Relaxed surfaces of Al2Te2Se (Cc)

Miller indices refer to the conventional cell with roughly a = 12.4 Å, b = 7.1 Å, c = 7.9 Å, beta = 121.6°. A slab's termination, or an adsorbate's site, needn't be the most stable one. Unless it was free, the lattice is the bulk crystal's, which may come from another functional.

A (010) slab (12 Al, 6 Se and 12 Te atoms), relaxed in r2SCAN+rVV10 with the first 10 atoms held:
30
Lattice="7.9435 0 0 -1.5759 10.6195 0 0 0 27.2628" pbc="T T F"
Al 4.229 7.095 12.859
Te 0.617 9.239 12.888
Se 4.274 2.228 13.022
Te 6.43 5.625 13.046
Al 0.038 0.153 13.214
Al 4.009 0.153 14.049
Se 0.302 2.228 14.241
Te 2.458 5.625 14.217
Al 0.257 7.095 14.404
Te 4.589 9.239 14.375
Te 3.078 6.469 7.01
Al 0.995 6.177 8.319
Se -0.814 7.41 9.007
Te 5.42 3.857 9.331
Al 3.516 5.693 9.489
Te 1.347 4.168 10.027
Al 7.101 5.586 10.491
Te 7.482 0.487 10.665
Se 3.68 7.674 10.701
Al 5.617 2.031 11.2
Al 1.646 2.031 16.063
Te 3.511 0.487 16.597
Se -0.292 7.674 16.561
Al 3.129 5.586 16.772
Te 5.319 4.168 17.236
Al -0.456 5.693 17.774
Te 1.448 3.857 17.932
Se 3.158 7.41 18.256
Al 4.967 6.177 18.944
Te -0.894 6.469 20.253

A (201) slab (12 Al, 6 Se and 12 Te atoms), relaxed in r2SCAN+rVV10 with the first 14 atoms held:
30
Lattice="7.087 0 0 3.5435 12.3292 0 0 0 25.1726" pbc="T T F"
Al 4.316 5.297 10.481
Te 4.287 10.13 10.551
Al 6.67 0.1 11.152
Se 6.477 4.817 11.201
Te 7.673 11.81 11.627
Al 2.771 1.712 12.191
Te 2.8 6.545 12.261
Se 0.61 1.232 12.911
Al 3.961 8.844 12.863
Te 6.501 8.226 13.338
Al 7.859 10.457 13.902
Te 4.287 2.961 13.972
Al 3.126 5.26 14.573
Se 2.934 9.977 14.622
Te 7.627 4.983 7.321
Te 4.208 6.666 8.277
Te 6.588 1.129 8.794
Al 6.805 6.439 9.208
Al 7.524 3.413 9.362
Se 7.556 8.637 9.538
Al 2.717 8.286 9.673
Te 3.02 3.046 9.941
Te 7.687 4.599 15.057
Al 6.098 6.607 15.268
Te 6.411 11.523 15.749
Al 4.034 1.432 16.24
Se 4.091 6.462 16.337
Al 0.898 2.668 16.917
Te 6.354 0.856 17.259
Se 2.97 2.829 17.845

A (310) slab (16 Al, 8 Se and 16 Te atoms), relaxed in r2SCAN+rVV10 with the first 16 atoms held:
40
Lattice="7.9435 0 0 3.1838 11.8827 0 0 0 26.5541" pbc="T T F"
Te 5.377 5.591 11.574
Te 6.43 9.377 11.577
Se 4.274 1.541 11.694
Te 2.458 8.33 12.101
Se 0.302 0.45 12.239
Te 1.405 4.261 12.238
Al 4.229 10.201 12.809
Al 3.221 5.984 13.091
Al 7.193 5.238 13.464
Al 8.201 8.819 13.499
Te 6.43 3.037 14.744
Te 8.561 11.134 14.74
Se 7.457 7.084 14.861
Te 2.458 1.99 15.267
Se 3.486 5.993 15.406
Te 4.589 9.804 15.405
Se 4.439 7.825 8.039
Te 3.109 3.766 8.392
Al 2.765 6.329 8.352
Te 5.144 11.554 8.541
Te 7.07 2.862 8.833
Se 8.508 6.738 8.831
Te 9.25 10.886 8.769
Al 3.513 9.488 9.42
Al 8.834 4.575 9.719
Al 7.866 0.589 9.957
Al 4.929 3.302 10.346
Al 7.136 11.564 10.33
Al 4.231 3.825 16.039
Al 6.384 11.559 16.24
Al 10.323 10.699 16.738
Al 8.203 2.559 16.751
Se 7.431 0.747 18.004
Te 9.762 8.543 18.036
Te 8.767 4.692 18.1
Al 6.382 5.373 18.54
Al 7.405 9.241 18.542
Se 6.69 11.458 18.524
Te 4.539 3.606 18.576
Te 5.567 7.655 19.276

A (10-1) slab (12 Al, 6 Se and 12 Te atoms), relaxed in r2SCAN+rVV10 with the first 10 atoms held:
30
Lattice="7.087 0 0 0 10.7357 0 0 0 24.7556" pbc="T T F"
Te 2.958 0.165 11.059
Te 0.586 5.533 11.059
Al 0.417 0.437 11.79
Al 3.126 5.805 11.79
Se 4.153 3.791 12.356
Se 6.477 9.159 12.356
Al 6.314 4.339 13.026
Al 4.316 9.707 13.026
Te 0.743 2.27 13.697
Te 2.8 7.638 13.697
Te 6.41 4.711 6.938
Te 4.221 10.079 6.938
Se 2.811 3.197 8.221
Se 0.732 8.565 8.221
Al 4.278 4.948 8.26
Al 6.352 10.316 8.26
Al 0.692 3.88 8.961
Al 2.851 9.247 8.961
Te 6.366 1.703 9.793
Te 4.264 7.071 9.793
Te 4.106 0.785 14.963
Te 6.524 6.153 14.963
Al 6.674 1.078 15.82
Al 3.957 6.446 15.82
Se 3.054 4.348 16.373
Al 0.76 4.384 16.382
Se 0.49 9.716 16.373
Al 2.784 9.752 16.382
Te 6.604 2.723 17.804
Te 4.026 8.091 17.804

A (110) slab (24 Al, 12 Se and 24 Te atoms), relaxed in r2SCAN+rVV10 with the first 32 atoms held:
60
Lattice="7.9435 0 0 -1.5759 12.7671 0 0 0 32.6048" pbc="T T F"
Se 0.302 1.515 12.133
Se 3.486 7.898 12.133
Te 6.43 5.004 13.025
Te 1.67 11.387 13.025
Al 4.229 6.33 13.685
Al -0.531 12.714 13.685
Te 2.458 4.354 13.999
Te 5.642 10.737 13.999
Te 5.377 1.714 14.9
Te 0.617 8.098 14.9
Al 0.257 5.472 14.97
Al 3.441 11.856 14.97
Al 3.221 2.808 16.022
Al 6.405 9.192 16.022
Te 1.405 0.889 16.137
Te 4.589 7.273 16.137
Al 7.193 2.345 16.716
Al 2.433 8.729 16.716
Se -0.486 4.641 17.014
Se 2.698 11.025 17.014
Se 3.486 3.964 18.028
Se -1.274 10.348 18.028
Te 6.43 1.07 18.92
Te 1.67 7.453 18.92
Al 4.229 2.396 19.58
Al -0.531 8.78 19.58
Te 2.458 0.42 19.894
Te 5.642 6.803 19.894
Te 0.617 4.164 20.795
Te 3.801 10.547 20.795
Al 0.257 1.538 20.865
Al 3.441 7.922 20.865
Te 6.691 9.195 6.914
Te 7.22 1.874 8.075
Te 2.81 8.309 8.243
Al 0.444 9.419 8.841
Te 5.245 5.453 9.035
Al 5.22 9.278 8.993
Te 0.745 12.072 8.955
Al 5.518 2.92 9.572
Al 0.13 0.423 10.047
Te 1.28 4.786 10.03
Al 3.079 6.556 10.235
Te 4.706 11.338 10.518
Al -0.752 6.168 10.697
Se -0.902 8.594 10.719
Al 2.456 12.647 10.827
Se 4.092 2.186 11.197
Al 6.247 5.065 21.835
Al 1.633 11.678 21.901
Te 4.451 3.276 22.021
Te 0.007 9.586 22.071
Al 5.737 10.787 22.654
Al 1.139 5.747 22.786
Se 7.569 0.449 22.963
Se 2.971 7.12 23.039
Se 7.071 6.044 23.845
Se 3.288 0.118 23.927
Al 3.934 12.407 24.046
Te 4.911 10.329 25.057
